Relaxed structures from a DFT study of self-trapped holes (a peroxide at charge +2) in amorphous In-Zn oxide (In:Zn = 1:3)

They can include metastable forms and reference structures, such as a clean host or a free molecule. Learned potentials proposed many of the starting structures, and made any amorphous part.

A periodic cell (In18O81Zn54, charge +2), relaxed in r2SCAN:
153
Lattice="12.4634 0 0 0 12.4634 0 0 0 12.4634" pbc="T T T"
Zn 7.464 10.893 0
O 10.542 3.541 0.111
O 10.458 7.048 0.137
O 3.342 3.644 0.394
Zn 7.52 7.752 0.425
Zn 11.345 5.22 0.691
Zn 7.168 4.682 0.81
Zn 4.335 2.013 0.852
Zn 4.199 5.282 0.977
O 6.125 11.857 0.976
O 0.69 1.963 1.081
In 10.498 9.126 1.128
Zn 2.703 8.203 1.225
O 4.738 8.771 1.23
Zn 9.921 12.123 1.232
Zn 9.098 2.822 1.302
Zn 1.618 3.848 1.262
Zn 0.717 10.502 1.283
O 0.096 8.5 1.353
O 8.853 10.372 1.426
In 4.282 10.969 1.396
O 3.259 0.487 1.578
O 2.622 6.331 1.576
Zn 6.723 0.94 1.95
O 5.801 2.613 1.859
O 2.414 9.993 1.946
O 8.758 1.043 1.991
O 5.789 5.636 1.97
O 11.48 11.106 1.987
O 8.503 4.401 2.221
O 7.83 7.623 2.275
O 11.37 5.732 2.611
In 5.692 7.656 2.813
In 9.285 6.165 2.87
Zn 0.355 1.634 2.987
Zn 5.615 4.035 3.123
O 10.233 8.249 3.109
O 1.372 3.344 3.231
In 12.266 7.727 3.348
Zn 3.013 6.377 3.479
In 8.52 9.459 3.538
Zn 3.065 0.528 3.61
Zn 0.094 4.666 3.728
O 6.446 9.533 3.673
O 4.066 11.301 3.66
O 11.057 1.122 3.888
O 6.718 0.638 3.989
In 8.84 0.775 4.094
O 3.927 4.788 4.066
O 1.175 6.348 4.091
O 3.804 8.138 4.057
In 2.59 9.861 4.113
In 11.602 11.467 4.056
O 1.161 0.21 4.153
O 0.419 9.61 4.17
Zn 5.897 11.371 4.259
O 9.325 11.219 4.542
Zn 2.746 3.392 4.721
O 6.276 3.75 4.927
O 8.969 5.653 4.921
O 6.065 6.941 4.861
O 3.66 1.669 5.158
Zn 5.732 1.869 5.157
O 11.673 4.084 5.384
Zn 5.472 8.832 5.356
Zn 10.921 2.28 5.499
Zn 8.101 3.949 5.452
Zn 5.134 5.338 5.488
O 8.989 2.202 5.624
Zn 7.758 6.991 5.703
Zn 10.681 5.642 5.831
O 12.036 7.212 5.84
O 8.714 8.725 5.763
Zn 0.791 0.515 6.046
Zn 1.336 6.205 5.98
O 6.239 10.759 6.051
Zn 0.273 9.739 6.168
O 11.897 11.482 6.18
O 1.952 4.326 6.304
O 2.237 9.96 6.266
In 8.252 10.633 6.631
O 11.841 8.195 6.946
Zn 0.284 3.568 7.013
O 5.847 1.647 7.1
O 12.028 1.76 7.075
O 4.868 8.636 7.201
In 3.825 1.119 7.415
O 4.803 5.339 7.428
Zn 3.013 8.515 7.367
O 7.765 3.77 7.506
O 10.28 6.005 7.635
O 2.061 6.868 7.64
In 9.642 7.983 7.648
O 1.8 0.448 7.715
Zn 8.412 1.898 7.66
O 7.645 6.844 7.668
Zn 10.729 11.897 7.667
O 8.782 12.445 7.656
Zn 5.391 10.489 7.789
Zn 5.698 7.03 7.941
O 10.039 10.013 8.029
Zn 2.299 11.068 8.008
In 5.746 3.513 8.088
In 2.759 4.851 8.204
Zn 8.59 5.244 8.378
O 3.681 2.899 8.514
O 4.116 11.721 8.514
O 7.167 10.206 8.577
Zn 0.725 7.933 8.653
O 0.423 4.345 8.768
Zn 0.316 1.205 8.927
O 1.847 9.504 9.021
Zn 11.409 5.494 9.165
Zn 7.528 12 9.282
O 11.394 12.275 9.475
O 8.798 2.066 9.705
Zn 7.229 8.66 9.734
O 5.691 7.505 9.821
O 9.095 8.06 9.802
O 12.031 7.185 9.893
O 9.674 5.061 10.009
O 6.244 0.6 10.124
In 9.874 9.957 10.102
O 5.779 3.852 10.19
O 2.717 4.763 10.282
Zn 9.755 0.639 10.478
Zn 4.611 12.175 10.501
Zn 3.872 3.17 10.63
Zn 0.942 3.914 10.624
O 0.691 1.945 10.725
Zn 6.889 2.2 10.824
Zn 5.896 5.718 10.767
Zn 2.258 9.936 10.887
O 8.663 11.437 10.887
Zn 9.254 3.517 11.001
Zn 9.269 6.592 11.104
Zn 11.965 11.598 11.252
O 3.775 1.329 11.37
O 4.066 10.492 11.47
In 4.897 8.501 11.577
O 11.294 9.705 11.604
Zn 2.494 6.124 11.661
O 2.047 8.112 11.72
O 6.972 9.137 11.717
In 12.415 7.7 11.823
O 7.507 6.108 11.9
O 4.444 6.444 11.862
O 1.261 11.351 11.958
O 10.776 0.437 12.138
Zn 11.746 2.115 12.217
O 7.776 3.097 12.237
In 1.969 0.863 12.291
O 0.665 5.077 12.258

A periodic cell (In18O81Zn54, charge +2), relaxed in HSE06:
153
Lattice="12.4634 0 0 0 12.4634 0 0 0 12.4634" pbc="T T T"
Zn 7.462 10.883 0.014
O 10.55 3.533 0.111
O 10.464 7.061 0.127
O 3.361 3.651 0.387
Zn 7.515 7.751 0.439
Zn 11.352 5.224 0.685
Zn 7.194 4.708 0.808
Zn 4.321 2.01 0.862
Zn 4.198 5.306 0.971
O 6.124 11.836 1.005
O 0.712 1.94 1.078
In 10.5 9.134 1.141
Zn 1.629 3.829 1.247
Zn 2.727 8.201 1.2
O 4.759 8.769 1.229
Zn 9.933 12.131 1.249
Zn 9.089 2.826 1.297
Zn 0.725 10.498 1.287
O 0.076 8.512 1.35
O 8.867 10.368 1.431
In 4.284 10.962 1.405
O 3.259 0.466 1.571
O 2.622 6.339 1.573
O 5.782 2.579 1.89
O 2.425 9.982 1.944
Zn 6.728 0.925 1.978
O 8.766 1.048 2.015
O 5.79 5.646 1.968
O 11.489 11.111 2.001
O 8.521 4.42 2.212
O 7.841 7.618 2.284
O 11.364 5.748 2.61
In 5.706 7.659 2.822
In 9.288 6.169 2.882
Zn 0.361 1.634 2.987
Zn 5.616 4.038 3.112
O 10.234 8.257 3.113
O 1.357 3.354 3.224
In 12.264 7.733 3.331
Zn 3.002 6.373 3.473
In 8.532 9.467 3.542
Zn 3.064 0.504 3.618
Zn 0.092 4.685 3.733
O 6.471 9.526 3.671
O 4.065 11.28 3.664
O 11.059 1.118 3.894
O 6.734 0.624 4.016
O 3.817 8.134 4.042
In 8.847 0.767 4.108
O 3.925 4.791 4.065
O 1.165 6.373 4.094
In 2.598 9.838 4.103
In 11.609 11.474 4.057
O 1.156 0.21 4.151
O 0.431 9.605 4.153
Zn 5.903 11.358 4.256
O 9.333 11.218 4.532
Zn 2.741 3.399 4.715
O 6.276 3.749 4.919
O 8.964 5.654 4.92
O 6.074 6.947 4.864
O 3.652 1.668 5.158
Zn 5.727 1.871 5.159
O 11.671 4.103 5.391
Zn 5.475 8.827 5.357
Zn 10.926 2.293 5.49
Zn 8.094 3.939 5.456
Zn 5.141 5.337 5.478
O 8.997 2.198 5.622
Zn 7.767 7 5.709
Zn 10.671 5.655 5.836
O 8.722 8.736 5.782
O 12.027 7.222 5.859
Zn 0.779 0.507 6.048
Zn 1.318 6.201 5.985
O 6.248 10.739 6.045
Zn 0.279 9.732 6.145
O 2.241 9.949 6.248
O 11.892 11.47 6.171
O 1.947 4.33 6.311
In 8.24 10.626 6.647
O 11.846 8.185 6.934
Zn 0.277 3.575 7.022
O 5.82 1.662 7.104
O 12.034 1.765 7.066
O 4.858 8.635 7.201
In 3.812 1.136 7.409
O 4.803 5.334 7.424
Zn 3.006 8.514 7.372
O 7.755 3.766 7.512
O 10.268 6.026 7.636
O 2.062 6.862 7.641
O 8.778 12.433 7.65
O 1.806 0.448 7.707
Zn 8.431 1.899 7.669
O 7.641 6.856 7.671
In 9.636 7.99 7.656
Zn 10.726 11.874 7.67
Zn 5.389 10.486 7.778
Zn 5.691 7.032 7.941
O 10.03 10.004 8.048
Zn 2.32 11.068 7.983
In 5.737 3.517 8.083
In 2.764 4.853 8.196
Zn 8.585 5.249 8.37
O 3.675 2.907 8.505
O 4.123 11.738 8.493
O 7.16 10.207 8.577
Zn 0.733 7.931 8.655
O 0.399 4.352 8.772
Zn 0.319 1.196 8.924
O 1.853 9.511 9.009
Zn 11.396 5.512 9.166
Zn 7.527 11.994 9.29
O 11.4 12.27 9.47
O 8.808 2.059 9.711
Zn 7.226 8.658 9.734
O 5.684 7.512 9.822
O 9.092 8.066 9.803
O 12.034 7.197 9.897
O 9.662 5.061 10.007
In 9.863 9.949 10.109
O 6.257 0.588 10.156
O 5.775 3.857 10.175
O 2.712 4.768 10.263
Zn 9.762 0.621 10.475
Zn 4.605 12.183 10.491
Zn 3.868 3.175 10.628
Zn 0.947 3.904 10.61
O 0.694 1.935 10.726
Zn 6.896 2.213 10.811
Zn 5.879 5.728 10.768
Zn 2.261 9.926 10.883
O 8.668 11.425 10.886
Zn 9.264 3.514 11.005
Zn 9.267 6.591 11.099
Zn 11.961 11.602 11.255
O 3.758 1.325 11.364
O 4.07 10.472 11.458
In 4.914 8.507 11.579
O 11.275 9.714 11.605
Zn 2.467 6.117 11.662
O 2.008 8.109 11.718
O 6.974 9.132 11.722
In 12.388 7.743 11.813
O 7.499 6.123 11.893
O 4.422 6.467 11.851
O 1.258 11.35 11.956
O 10.775 0.439 12.143
Zn 11.76 2.108 12.229
O 7.774 3.109 12.237
In 1.973 0.847 12.288
O 0.671 5.044 12.263

A periodic cell (In18O81Zn54, charge +1, net moment 1 μB), relaxed in r2SCAN:
153
Lattice="12.4634 0 0 0 12.4634 0 0 0 12.4634" pbc="T T T"
O 10.45 3.368 0.018
O 0.43 4.947 0.005
Zn 7.518 10.955 0.064
O 10.415 6.98 0.177
O 3.298 3.672 0.369
Zn 7.77 7.734 0.375
Zn 4.283 2.022 0.826
Zn 7.216 4.802 0.773
Zn 10.939 5.015 0.881
Zn 4.107 5.347 0.888
In 10.546 9.109 1.021
O 6.128 11.874 0.979
O 0.665 1.915 1.102
Zn 8.996 2.746 1.234
Zn 2.882 8.22 1.178
O 4.864 8.823 1.186
Zn 9.99 12.129 1.248
Zn 1.555 3.808 1.266
Zn 0.74 10.444 1.26
O 0.107 8.44 1.373
O 8.902 10.411 1.448
In 4.294 11.003 1.407
O 3.223 0.479 1.569
O 2.673 6.409 1.685
O 5.714 2.535 1.919
O 8.811 4.575 1.904
O 5.769 5.603 1.906
O 2.456 9.976 1.926
Zn 6.693 0.912 2.012
O 8.731 1.018 2.009
O 11.534 11.076 2
O 7.826 7.615 2.246
O 11.37 5.752 2.679
In 5.748 7.656 2.783
Zn 0.333 1.618 3.006
In 9.29 6.255 2.969
O 10.21 8.309 3.045
Zn 5.505 4.029 3.063
O 1.339 3.348 3.235
In 12.217 7.741 3.43
In 8.537 9.526 3.465
Zn 3.043 0.547 3.608
Zn 3.059 6.426 3.566
O 6.484 9.533 3.68
O 4.078 11.33 3.659
Zn 0.119 4.708 3.792
O 11.032 1.077 3.873
O 6.704 0.603 4.033
O 3.87 8.188 4.04
In 8.826 0.742 4.121
O 3.92 4.794 4.075
O 1.247 6.396 4.136
In 2.606 9.888 4.122
In 11.617 11.434 4.075
O 1.156 0.207 4.174
O 0.462 9.617 4.219
Zn 5.891 11.336 4.317
O 9.312 11.2 4.566
Zn 2.693 3.429 4.735
O 6.282 3.733 4.835
O 6.121 6.938 4.846
O 8.855 5.641 4.944
O 3.621 1.703 5.146
Zn 5.68 1.884 5.12
O 11.578 4.026 5.344
Zn 5.208 5.322 5.447
Zn 5.448 8.788 5.359
Zn 10.901 2.209 5.494
Zn 8.062 3.926 5.493
O 11.796 7.133 5.497
O 8.967 2.195 5.622
Zn 10.62 5.622 5.757
Zn 7.777 7.066 5.83
O 8.842 8.692 5.871
Zn 0.768 0.469 6.081
Zn 1.062 6.386 6.077
O 6.225 10.662 6.089
O 1.804 4.395 6.226
Zn 0.337 9.714 6.229
O 11.858 11.467 6.186
O 2.318 10.022 6.274
In 8.239 10.599 6.691
Zn 0.194 3.575 6.966
O 5.787 1.683 7.06
O 12.024 1.749 7.062
O 4.797 8.583 7.194
O 4.682 5.217 7.343
In 3.8 1.111 7.423
Zn 2.918 8.505 7.386
O 7.747 3.797 7.523
In 10.238 8.172 7.49
O 8.699 0.021 7.643
O 10.321 6.074 7.6
O 1.793 0.43 7.746
Zn 8.409 1.928 7.673
O 7.361 6.737 7.712
O 2.014 6.832 7.692
O 12.195 8.71 7.666
Zn 10.725 11.86 7.736
Zn 5.347 10.411 7.828
Zn 5.385 6.9 7.932
In 5.718 3.497 8.11
In 2.635 4.775 8.123
O 9.834 10.143 8.138
Zn 2.309 11.056 8.071
Zn 8.603 5.347 8.33
O 3.617 2.882 8.55
O 4.135 11.727 8.516
O 7.113 10.157 8.655
O 0.423 4.232 8.774
Zn 0.338 1.305 8.948
Zn 0.819 7.998 9.034
Zn 11.452 5.493 9.123
Zn 7.336 8.249 9.057
O 2.139 9.464 9.131
Zn 7.449 12.071 9.229
O 11.433 12.414 9.46
O 9.202 7.914 9.578
O 8.748 2.063 9.709
O 5.677 7.525 9.783
O 9.703 5.02 9.93
O 6.137 0.735 9.971
O 5.718 3.905 10.187
O 2.701 4.854 10.238
O 12.381 6.826 10.185
In 9.368 9.871 10.21
Zn 9.777 0.657 10.464
Zn 4.598 12.217 10.484
Zn 3.816 3.191 10.633
Zn 0.909 4.053 10.718
Zn 5.988 5.749 10.746
O 0.757 2.033 10.755
Zn 6.841 2.217 10.826
Zn 9.195 3.52 10.949
O 8.516 11.618 10.887
Zn 2.888 6.516 11.04
Zn 9.418 6.595 11.007
Zn 2.346 9.938 10.995
Zn 11.867 11.457 11.144
O 3.74 1.339 11.386
In 5.252 8.661 11.542
O 10.993 9.759 11.524
O 4.173 10.535 11.508
O 7.323 9.169 11.682
O 7.602 6.134 11.797
O 2.091 8.089 11.757
O 4.602 6.569 11.894
O 1.206 11.306 11.921
O 10.797 0.386 12.124
Zn 11.768 2.057 12.175
O 7.675 3.148 12.23
In 0.166 7.089 12.208
In 1.918 0.821 12.28

A periodic cell (In18O81Zn54, charge +1, net moment 1 μB), relaxed in HSE06:
153
Lattice="12.4634 0 0 0 12.4634 0 0 0 12.4634" pbc="T T T"
O 10.464 3.367 0.038
Zn 7.503 10.924 0.056
O 10.422 7.001 0.185
O 3.32 3.666 0.352
Zn 7.731 7.742 0.39
Zn 4.271 2.016 0.848
Zn 7.252 4.815 0.778
Zn 10.928 5.035 0.898
Zn 4.143 5.344 0.906
In 10.563 9.101 1.034
O 6.124 11.836 1.005
O 0.703 1.935 1.093
Zn 8.999 2.748 1.24
Zn 2.881 8.185 1.163
O 4.864 8.809 1.193
Zn 9.992 12.124 1.249
Zn 1.584 3.871 1.256
Zn 0.748 10.432 1.254
O 0.105 8.432 1.361
O 8.918 10.386 1.428
In 4.286 10.981 1.407
O 3.227 0.452 1.567
O 2.652 6.366 1.62
O 5.706 2.502 1.945
O 8.856 4.6 1.899
O 5.803 5.608 1.922
O 2.464 9.951 1.917
Zn 6.697 0.888 2.025
O 8.739 1.017 2.026
O 11.542 11.084 2.001
O 7.838 7.621 2.261
O 11.359 5.785 2.716
In 5.754 7.655 2.795
Zn 0.347 1.65 2.994
In 9.291 6.271 2.988
Zn 5.517 4.021 3.063
O 10.225 8.32 3.071
O 1.332 3.379 3.227
In 12.24 7.75 3.423
In 8.547 9.544 3.438
Zn 3.028 6.401 3.51
Zn 3.045 0.517 3.618
O 6.508 9.528 3.672
O 4.07 11.299 3.664
Zn 0.136 4.746 3.814
O 11.037 1.097 3.875
O 3.882 8.169 4.02
O 6.723 0.592 4.05
In 8.836 0.74 4.129
O 3.923 4.784 4.056
In 2.617 9.843 4.099
In 11.632 11.464 4.056
O 1.145 0.232 4.165
O 1.231 6.428 4.151
O 0.471 9.631 4.172
Zn 5.897 11.326 4.302
O 9.332 11.202 4.539
Zn 2.7 3.43 4.724
O 6.284 3.733 4.845
O 6.119 6.943 4.859
O 8.865 5.653 4.953
Zn 5.688 1.881 5.126
O 3.624 1.691 5.151
O 11.59 4.078 5.374
Zn 5.187 5.322 5.43
Zn 5.45 8.79 5.354
Zn 10.905 2.259 5.475
Zn 8.058 3.927 5.502
O 8.974 2.194 5.619
O 11.807 7.205 5.613
Zn 10.609 5.646 5.813
Zn 7.765 7.059 5.847
O 8.815 8.702 5.917
Zn 0.757 0.492 6.071
Zn 1.118 6.36 6.072
O 6.244 10.659 6.072
Zn 0.321 9.732 6.172
O 2.292 9.997 6.25
O 11.865 11.466 6.172
O 1.827 4.377 6.252
In 8.24 10.597 6.704
Zn 0.2 3.582 6.988
O 5.776 1.691 7.073
O 12.013 1.761 7.053
O 4.788 8.599 7.191
O 4.691 5.228 7.346
In 3.796 1.128 7.415
Zn 2.92 8.518 7.394
O 12.139 8.472 7.413
O 7.734 3.787 7.53
In 10.101 8.134 7.547
O 8.718 0.001 7.638
O 10.268 6.068 7.638
O 1.798 0.451 7.724
Zn 8.414 1.92 7.678
O 2.04 6.832 7.712
O 7.38 6.771 7.746
Zn 10.726 11.884 7.722
Zn 5.361 10.426 7.803
Zn 5.407 6.919 7.921
Zn 2.315 11.07 8.019
In 5.707 3.506 8.098
In 2.653 4.777 8.132
O 9.91 10.128 8.154
Zn 8.569 5.326 8.364
O 3.623 2.888 8.543
O 4.127 11.732 8.487
O 7.134 10.171 8.624
O 0.407 4.266 8.784
Zn 0.343 1.293 8.946
Zn 0.788 7.948 8.949
Zn 11.416 5.489 9.148
Zn 7.308 8.287 9.14
O 1.99 9.499 9.082
Zn 7.463 12.048 9.251
O 11.438 12.407 9.459
O 9.182 7.952 9.619
O 8.755 2.054 9.716
O 5.644 7.536 9.78
O 6.159 0.695 10.016
O 9.676 5.019 9.964
O 5.729 3.901 10.168
O 2.693 4.842 10.233
O 12.267 6.919 10.157
In 9.46 9.891 10.212
Zn 9.783 0.645 10.466
Zn 4.586 12.21 10.477
Zn 3.825 3.188 10.644
Zn 0.91 4.034 10.712
Zn 5.993 5.755 10.739
O 0.755 2.025 10.753
Zn 6.85 2.225 10.809
O 8.544 11.584 10.89
Zn 9.206 3.506 10.974
Zn 9.412 6.6 11.026
Zn 2.315 9.919 10.958
Zn 2.9 6.472 11.096
Zn 11.888 11.49 11.169
O 3.731 1.325 11.38
O 4.146 10.499 11.476
In 5.216 8.642 11.552
O 11.031 9.775 11.55
O 2.076 8.073 11.722
O 7.265 9.153 11.681
O 7.6 6.147 11.803
O 4.624 6.563 11.893
O 1.222 11.32 11.925
O 10.797 0.4 12.129
Zn 11.784 2.061 12.199
O 7.676 3.143 12.241
In 0.153 7.107 12.172
In 1.931 0.824 12.285
O 0.413 4.979 12.44

A periodic cell (In18O81Zn54, charge +1, net moment 1 μB), relaxed in r2SCAN:
153
Lattice="12.4634 0 0 0 12.4634 0 0 0 12.4634" pbc="T T T"
O 10.466 3.386 0.007
Zn 7.528 10.934 0.01
O 10.418 7.008 0.155
O 3.292 3.687 0.401
Zn 7.73 7.738 0.39
Zn 7.208 4.804 0.781
Zn 4.292 2.055 0.853
Zn 10.938 5.048 0.874
Zn 4.057 5.393 0.941
O 6.141 11.869 0.946
In 10.537 9.142 0.962
O 0.684 1.965 1.116
Zn 9.016 2.769 1.228
Zn 2.84 8.205 1.185
O 4.826 8.813 1.196
Zn 9.989 12.145 1.24
Zn 1.553 3.888 1.288
O 0.107 8.48 1.325
Zn 0.746 10.478 1.255
O 8.898 10.432 1.42
In 4.303 11.002 1.4
O 3.242 0.494 1.577
O 2.582 6.411 1.742
O 5.74 2.55 1.929
O 8.855 4.616 1.863
O 5.76 5.61 1.909
O 2.457 9.989 1.917
Zn 6.702 0.91 1.985
O 8.744 1.04 2.001
O 11.537 11.105 1.988
O 7.793 7.626 2.264
O 11.402 5.793 2.682
In 5.703 7.65 2.797
Zn 0.338 1.681 3.017
In 9.296 6.288 2.956
O 10.193 8.341 2.959
Zn 5.46 4.045 3.066
O 1.326 3.416 3.263
In 12.218 7.792 3.361
In 8.517 9.53 3.45
Zn 3.055 0.568 3.605
Zn 2.921 6.453 3.646
O 6.458 9.55 3.677
O 4.08 11.349 3.658
O 11.045 1.097 3.884
Zn 0.158 4.804 3.858
O 6.719 0.615 4.012
In 8.839 0.749 4.108
O 3.875 4.827 4.077
O 3.845 8.191 4.063
In 2.62 9.897 4.111
In 11.646 11.457 4.062
O 1.163 0.251 4.165
O 0.477 9.641 4.189
Zn 5.893 11.358 4.313
O 1.112 6.539 4.409
O 9.344 11.207 4.553
Zn 2.685 3.456 4.772
O 6.247 3.737 4.838
O 8.79 5.615 4.904
O 6.077 6.947 4.851
Zn 5.687 1.882 5.109
O 3.623 1.719 5.159
O 11.098 7.432 5.258
O 11.598 4.057 5.364
Zn 5.168 5.33 5.444
Zn 5.462 8.82 5.36
Zn 10.909 2.24 5.495
Zn 8.026 3.902 5.493
O 8.975 2.189 5.624
Zn 10.558 5.582 5.705
Zn 7.733 7.042 5.818
O 8.733 8.711 5.803
Zn 0.804 0.513 6.067
O 6.266 10.734 6.088
Zn 0.377 9.716 6.215
O 11.941 11.446 6.189
O 1.82 4.448 6.283
Zn 1.159 6.56 6.301
O 2.344 10.031 6.284
In 8.296 10.613 6.653
Zn 0.205 3.611 6.991
O 5.834 1.67 7.055
O 12.036 1.765 7.055
O 12.436 8.112 7.174
O 4.868 8.629 7.212
In 10.273 8.111 7.292
In 3.845 1.111 7.418
O 4.726 5.201 7.354
O 7.782 3.782 7.523
Zn 3 8.585 7.457
O 10.344 6.036 7.558
O 1.823 0.481 7.736
Zn 8.449 1.911 7.675
O 7.374 6.736 7.707
Zn 10.786 11.912 7.702
O 8.792 12.454 7.653
Zn 5.436 10.457 7.831
O 2.246 6.853 7.891
Zn 5.395 6.904 7.93
O 10.078 10.058 8.009
Zn 2.317 11.11 8.047
In 5.763 3.489 8.113
In 2.7 4.743 8.158
Zn 8.613 5.355 8.322
O 4.158 11.718 8.516
O 3.673 2.861 8.566
O 7.245 10.157 8.604
O 0.422 4.25 8.804
Zn 0.365 1.326 8.951
Zn 0.83 7.975 8.971
Zn 11.434 5.494 9.128
Zn 7.354 8.244 9.088
O 1.974 9.548 9.103
Zn 7.499 12.055 9.241
O 11.462 12.419 9.45
O 9.229 7.918 9.534
O 8.761 2.053 9.709
O 5.68 7.529 9.777
O 9.691 5.033 9.93
O 6.181 0.691 10.004
O 12.277 6.933 10.125
In 9.517 9.871 10.075
O 5.747 3.898 10.193
O 2.713 4.813 10.268
Zn 9.801 0.659 10.463
Zn 4.611 12.213 10.503
Zn 3.853 3.191 10.663
Zn 0.912 4.043 10.735
O 0.771 2.03 10.765
Zn 6.853 2.207 10.834
Zn 5.989 5.75 10.755
O 8.601 11.553 10.844
Zn 9.197 3.531 10.947
Zn 2.896 6.496 11.028
Zn 9.402 6.622 10.993
Zn 2.32 9.948 10.98
Zn 11.905 11.496 11.152
O 3.77 1.345 11.4
O 11.066 9.766 11.477
O 4.152 10.522 11.487
In 5.217 8.637 11.553
O 2.095 8.084 11.716
O 7.268 9.151 11.685
O 7.604 6.14 11.803
O 4.595 6.556 11.899
O 1.231 11.344 11.931
O 10.811 0.404 12.122
In 0.15 7.13 12.15
Zn 11.783 2.073 12.194
O 7.685 3.151 12.232
In 1.941 0.859 12.301
O 0.423 4.995 12.438

A periodic cell (In18O81Zn54, charge +1, net moment 1 μB), relaxed in HSE06:
153
Lattice="12.4634 0 0 0 12.4634 0 0 0 12.4634" pbc="T T T"
O 10.476 3.385 0.007
Zn 7.521 10.918 0.008
O 10.425 7.019 0.151
O 3.299 3.695 0.41
Zn 7.708 7.735 0.396
Zn 7.23 4.81 0.785
Zn 4.279 2.06 0.865
Zn 10.935 5.053 0.877
Zn 4.067 5.403 0.954
In 10.549 9.134 0.963
O 6.143 11.844 0.975
O 0.703 1.96 1.114
Zn 9.016 2.769 1.218
Zn 2.852 8.2 1.177
O 4.833 8.806 1.203
Zn 9.996 12.143 1.246
Zn 1.558 3.896 1.286
O 0.105 8.47 1.32
Zn 0.753 10.472 1.256
O 8.917 10.416 1.401
In 4.301 10.993 1.403
O 3.247 0.48 1.571
O 2.585 6.412 1.744
O 5.732 2.534 1.943
O 8.877 4.626 1.863
O 5.771 5.616 1.919
O 2.465 9.983 1.918
Zn 6.705 0.902 1.998
O 8.752 1.042 2.015
O 11.544 11.105 1.998
O 7.799 7.62 2.267
O 11.392 5.804 2.693
In 5.718 7.656 2.806
Zn 0.344 1.685 3.017
In 9.294 6.293 2.958
O 10.193 8.344 2.958
Zn 5.47 4.045 3.067
O 1.311 3.428 3.266
In 12.219 7.792 3.342
In 8.529 9.548 3.416
Zn 3.055 0.545 3.614
Zn 2.914 6.452 3.644
O 6.487 9.545 3.665
O 4.077 11.328 3.66
O 11.046 1.093 3.889
Zn 0.148 4.815 3.873
O 6.731 0.608 4.027
In 8.845 0.74 4.111
O 3.875 4.831 4.079
O 3.854 8.191 4.055
In 2.624 9.878 4.103
In 11.652 11.462 4.057
O 1.16 0.253 4.162
O 0.484 9.635 4.168
Zn 5.902 11.347 4.296
O 1.102 6.555 4.41
O 9.346 11.203 4.527
Zn 2.684 3.462 4.769
O 6.242 3.737 4.844
O 8.783 5.62 4.895
O 6.084 6.96 4.857
Zn 5.69 1.879 5.117
O 3.622 1.717 5.163
O 11.087 7.438 5.238
O 11.591 4.069 5.382
Zn 5.17 5.338 5.436
Zn 5.461 8.82 5.361
Zn 10.908 2.248 5.489
Zn 8.02 3.896 5.491
O 8.974 2.182 5.614
Zn 10.528 5.573 5.723
Zn 7.74 7.051 5.829
O 8.753 8.715 5.85
Zn 0.792 0.503 6.069
O 6.267 10.711 6.07
Zn 0.375 9.705 6.189
O 11.932 11.436 6.174
O 1.816 4.45 6.293
Zn 1.149 6.555 6.305
O 2.337 10.023 6.269
In 8.278 10.597 6.666
O 12.035 1.766 7.049
Zn 0.203 3.609 7.003
O 5.819 1.687 7.069
O 12.414 8.109 7.157
O 4.849 8.631 7.212
In 10.267 8.121 7.309
In 3.835 1.131 7.413
O 4.723 5.215 7.352
O 7.774 3.782 7.521
Zn 2.987 8.588 7.466
O 10.333 6.06 7.561
O 8.784 12.436 7.641
O 1.827 0.487 7.727
Zn 8.439 1.903 7.674
O 7.374 6.747 7.721
Zn 10.778 11.901 7.696
Zn 5.424 10.46 7.809
O 2.237 6.854 7.89
Zn 5.403 6.919 7.932
O 10.085 10.053 8.032
Zn 2.335 11.113 8.025
In 5.753 3.51 8.095
In 2.7 4.756 8.152
Zn 8.606 5.356 8.323
O 3.668 2.878 8.545
O 4.162 11.742 8.497
O 7.224 10.158 8.588
O 0.407 4.269 8.806
Zn 0.366 1.31 8.952
Zn 0.815 7.989 8.953
Zn 11.425 5.515 9.134
Zn 7.348 8.261 9.115
O 1.967 9.563 9.097
Zn 7.505 12.023 9.254
O 11.463 12.409 9.446
O 9.22 7.936 9.558
O 8.768 2.045 9.708
O 5.668 7.533 9.786
O 9.683 5.036 9.93
O 6.207 0.655 10.047
O 12.266 6.958 10.126
In 9.575 9.865 10.086
O 5.75 3.897 10.17
O 2.711 4.809 10.253
Zn 9.8 0.637 10.454
Zn 4.606 12.216 10.498
Zn 3.856 3.187 10.641
Zn 0.914 4.038 10.726
O 0.771 2.026 10.767
Zn 6.868 2.216 10.808
Zn 5.988 5.756 10.755
O 8.623 11.517 10.839
Zn 9.21 3.524 10.947
Zn 2.898 6.484 11.034
Zn 9.396 6.62 10.998
Zn 2.314 9.942 10.979
Zn 11.915 11.514 11.168
O 3.758 1.349 11.394
O 11.092 9.774 11.495
O 4.149 10.507 11.483
In 5.202 8.634 11.559
O 2.086 8.075 11.713
O 7.233 9.142 11.694
O 7.6 6.141 11.806
O 4.592 6.56 11.899
O 1.24 11.357 11.936
O 10.806 0.411 12.123
In 0.145 7.132 12.14
Zn 11.792 2.069 12.207
O 7.689 3.152 12.229
In 1.95 0.861 12.303
O 0.42 5.008 12.432
